Relaxed structures: Fm-3m ZrC(100) on I41/amd YSi2(103)

10 cells of ZrC(100) on 3 of YSi2(103), with [010] along [3-1-1]; the film is strained by +2.1% and −1.4% in the plane and +0.1% along its normal. The learned potential PET-MAD placed the film on the substrate, for up to three pairs of terminations. DFT then relaxed up to 6 Å on each side of the interface, with the rest of the substrate held and the rest of the film rigid, and the same atoms of each slab alone.

The interface (50 C, 48 Si, 24 Y and 50 Zr atoms), relaxed in r2SCAN+rVV10:
172
Lattice="1.9764 9.4018 0 -11.8582 0 0 0 0 35.84" pbc="T T F"
Si -7.912 4.581 6.617
Si -3.96 4.581 6.617
Si -0.007 4.581 6.617
Si -7.906 8.677 7.178
Si -3.953 8.677 7.178
Si 0 8.677 7.178
Y -9.886 2.514 7.462
Y -5.933 2.514 7.462
Y -1.98 2.514 7.462
Si -7.904 0.244 8.012
Si -3.951 0.244 8.012
Si 0.002 0.244 8.012
Y -9.888 6.438 8.075
Y -5.935 6.438 8.075
Y -1.983 6.438 8.075
Si -7.908 4.231 8.876
Si -3.955 4.231 8.876
Si -0.003 4.231 8.876
Si -7.911 1.964 9.64
Si -3.958 1.964 9.64
Si -0.006 1.964 9.64
Si -7.908 5.987 10.409
Si -3.955 5.987 10.409
Si -0.003 5.987 10.409
Y -7.908 9.13 10.389
Y -3.955 9.13 10.389
Y -0.003 9.13 10.389
Y -9.884 3.791 11.188
Y -5.931 3.791 11.188
Y -1.978 3.791 11.188
Si -9.884 6.949 11.151
Si -5.931 6.949 11.151
Si -1.979 6.949 11.151
Si -7.905 1.563 11.908
Si -3.953 1.563 11.908
Si 0 1.563 11.908
Si -9.882 8.747 12.653
Si -5.929 8.747 12.653
Si -1.976 8.747 12.653
Si -3.928 3.414 13.356
Y -7.91 6.524 13.401
Y -3.935 6.542 13.387
Y 0.02 6.551 13.425
Si 0.005 3.339 13.468
Si -7.946 3.389 13.454
Y -9.859 1.154 14.114
Y -5.92 1.181 14.112
Y -1.939 1.15 14.17
Si -5.952 4.349 14.167
Si -1.937 4.363 14.256
Si -9.913 4.255 14.418
Si -5.98 8.373 14.937
Si -9.764 8.434 15.016
Si -1.937 8.354 14.953
Si -5.829 6.066 15.75
Si -9.901 6.174 15.774
Si -2.022 6.152 15.812
Y -3.979 3.8 16.212
Si -3.965 0.781 16.429
Si -8.234 0.756 16.575
Y -7.882 3.85 16.571
Si -1.015 1.301 16.948
Y -4.055 8.145 17.003
Si -6.075 1.651 17.081
Y -0.451 4.095 17.223
Y -7.646 7.493 17.303
Y 0.125 7.968 17.284
Si -10.878 0.648 18.079
Si -5.548 5.162 18.097
Si -3.005 2.033 18.155
Si -9.839 5.579 18.211
Si -2.265 6.311 18.218
Zr -8.496 0.375 19.908
C -10.797 0.87 19.936
C -3.475 1.779 19.922
Zr -5.801 2.277 19.892
C -8.022 2.763 19.885
C -0.685 3.688 19.851
C -5.273 4.633 19.922
C -7.096 7.483 19.883
C 0.254 8.344 19.865
C -4.271 9.251 19.874
Zr -1.167 1.299 19.984
Zr -10.278 3.213 19.976
Zr -2.982 4.178 19.978
Zr -7.576 5.093 19.995
Zr -4.788 7.02 20.038
Zr -9.341 7.882 20.031
Zr -2.006 8.825 19.978
C -9.817 5.538 20.094
Zr -0.207 6.002 20.051
C -2.523 6.484 20.06
C -8.518 0.39 22.197
C -1.212 1.328 22.238
C -5.764 2.257 22.193
C -10.302 3.19 22.224
C -2.985 4.132 22.232
C -2.001 8.851 22.212
Zr -10.786 0.857 22.267
Zr -3.485 1.805 22.254
Zr -8.023 2.724 22.268
Zr -0.719 3.66 22.282
Zr -5.284 4.623 22.263
C -7.528 5.087 22.258
Zr -9.809 5.551 22.301
C -0.23 6.025 22.284
Zr -2.494 6.491 22.294
C -4.79 6.968 22.255
Zr -7.045 7.449 22.281
C -9.322 7.914 22.258
Zr 0.264 8.384 22.293
Zr -4.277 9.342 22.264
Zr -8.526 0.386 24.612
C -10.799 0.856 24.612
Zr -1.214 1.326 24.612
C -3.487 1.796 24.612
Zr -5.759 2.267 24.612
C -8.032 2.737 24.612
Zr -10.305 3.207 24.612
C -0.72 3.677 24.612
Zr -2.993 4.147 24.612
C -5.265 4.617 24.612
Zr -7.538 5.087 24.612
C -9.811 5.557 24.612
Zr -0.226 6.027 24.612
C -2.498 6.497 24.612
Zr -4.771 6.967 24.612
C -7.044 7.438 24.612
Zr -9.317 7.908 24.612
C 0.268 8.378 24.612
Zr -2.005 8.848 24.612
C -4.277 9.318 24.612
Zr -10.801 0.858 26.93
Zr -3.488 1.798 26.93
Zr -8.034 2.738 26.93
Zr -0.722 3.678 26.93
Zr -5.267 4.618 26.93
Zr -9.813 5.559 26.93
Zr -2.5 6.499 26.93
Zr -7.046 7.439 26.93
Zr 0.267 8.379 26.93
Zr -4.279 9.319 26.93
C -8.529 0.383 26.967
C -1.216 1.324 26.967
C -5.762 2.264 26.967
C -10.307 3.204 26.967
C -2.995 4.144 26.967
C -7.54 5.084 26.967
C -0.228 6.024 26.967
C -4.774 6.965 26.967
C -9.319 7.905 26.967
C -2.007 8.845 26.967
Zr -8.529 0.385 29.218
Zr -1.217 1.325 29.218
Zr -5.762 2.265 29.218
Zr -10.308 3.205 29.218
Zr -2.995 4.146 29.218
Zr -7.541 5.086 29.218
Zr -0.229 6.026 29.218
Zr -4.774 6.966 29.218
Zr -9.32 7.906 29.218
Zr -2.007 8.846 29.218
C -10.799 0.852 29.292
C -3.487 1.793 29.292
C -8.033 2.733 29.292
C -0.72 3.673 29.292
C -5.266 4.613 29.292
C -9.811 5.553 29.292
C -2.499 6.494 29.292
C -7.044 7.434 29.292
C 0.268 8.374 29.292
C -4.277 9.314 29.292

The strained slab of Fm-3m ZrC(100) alone (50 C and 50 Zr atoms), relaxed in r2SCAN+rVV10:
100
Lattice="1.9764 9.4018 0 -11.8582 0 0 0 0 22.4" pbc="T T F"
C -10.775 0.851 6.53
C -3.462 1.792 6.53
C -8.008 2.732 6.53
C -0.695 3.672 6.53
C -5.241 4.612 6.53
C -9.787 5.552 6.53
C -2.474 6.493 6.53
C -7.02 7.433 6.53
C 0.293 8.373 6.53
C -4.253 9.313 6.53
Zr -8.503 0.383 6.588
Zr -1.191 1.323 6.588
Zr -5.736 2.264 6.588
Zr -10.282 3.204 6.588
Zr -2.969 4.144 6.588
Zr -7.515 5.084 6.588
Zr -0.203 6.024 6.588
Zr -4.748 6.965 6.588
Zr -9.294 7.905 6.588
Zr -1.981 8.845 6.588
C -8.503 0.383 8.831
C -1.19 1.323 8.831
C -5.736 2.263 8.831
C -10.282 3.204 8.831
C -2.969 4.144 8.831
C -7.515 5.084 8.831
C -0.202 6.024 8.831
C -4.748 6.964 8.831
C -9.293 7.904 8.831
C -1.981 8.845 8.831
Zr -10.776 0.854 8.869
Zr -3.463 1.794 8.869
Zr -8.009 2.734 8.869
Zr -0.696 3.674 8.869
Zr -5.242 4.615 8.869
Zr -9.787 5.555 8.869
Zr -2.475 6.495 8.869
Zr -7.021 7.435 8.869
Zr 0.292 8.375 8.869
Zr -4.254 9.316 8.869
Zr -8.503 0.384 11.201
C -10.775 0.854 11.201
Zr -1.19 1.324 11.201
C -3.463 1.794 11.201
Zr -5.736 2.264 11.201
C -8.009 2.734 11.201
Zr -10.281 3.204 11.201
C -0.696 3.674 11.201
Zr -2.969 4.144 11.201
C -5.242 4.615 11.201
Zr -7.515 5.085 11.201
C -9.787 5.555 11.201
Zr -0.202 6.025 11.201
C -2.475 6.495 11.201
Zr -4.748 6.965 11.201
C -7.02 7.435 11.201
Zr -9.293 7.905 11.201
C 0.292 8.375 11.201
Zr -1.981 8.845 11.201
C -4.254 9.316 11.201
Zr -10.777 0.855 13.519
Zr -3.465 1.796 13.519
Zr -8.01 2.736 13.519
Zr -0.698 3.676 13.519
Zr -5.243 4.616 13.519
Zr -9.789 5.556 13.519
Zr -2.477 6.496 13.519
Zr -7.022 7.437 13.519
Zr 0.29 8.377 13.519
Zr -4.255 9.317 13.519
C -8.505 0.381 13.556
C -1.192 1.321 13.556
C -5.738 2.261 13.556
C -10.284 3.202 13.556
C -2.971 4.142 13.556
C -7.517 5.082 13.556
C -0.204 6.022 13.556
C -4.75 6.962 13.556
C -9.295 7.902 13.556
C -1.983 8.843 13.556
Zr -8.505 0.382 15.808
Zr -1.193 1.323 15.808
Zr -5.739 2.263 15.808
Zr -10.284 3.203 15.808
Zr -2.972 4.143 15.808
Zr -7.517 5.083 15.808
Zr -0.205 6.024 15.808
Zr -4.75 6.964 15.808
Zr -9.296 7.904 15.808
Zr -1.984 8.844 15.808
C -10.776 0.85 15.882
C -3.463 1.79 15.882
C -8.009 2.73 15.882
C -0.696 3.671 15.882
C -5.242 4.611 15.882
C -9.788 5.551 15.882
C -2.475 6.491 15.882
C -7.021 7.431 15.882
C 0.292 8.371 15.882
C -4.254 9.312 15.882
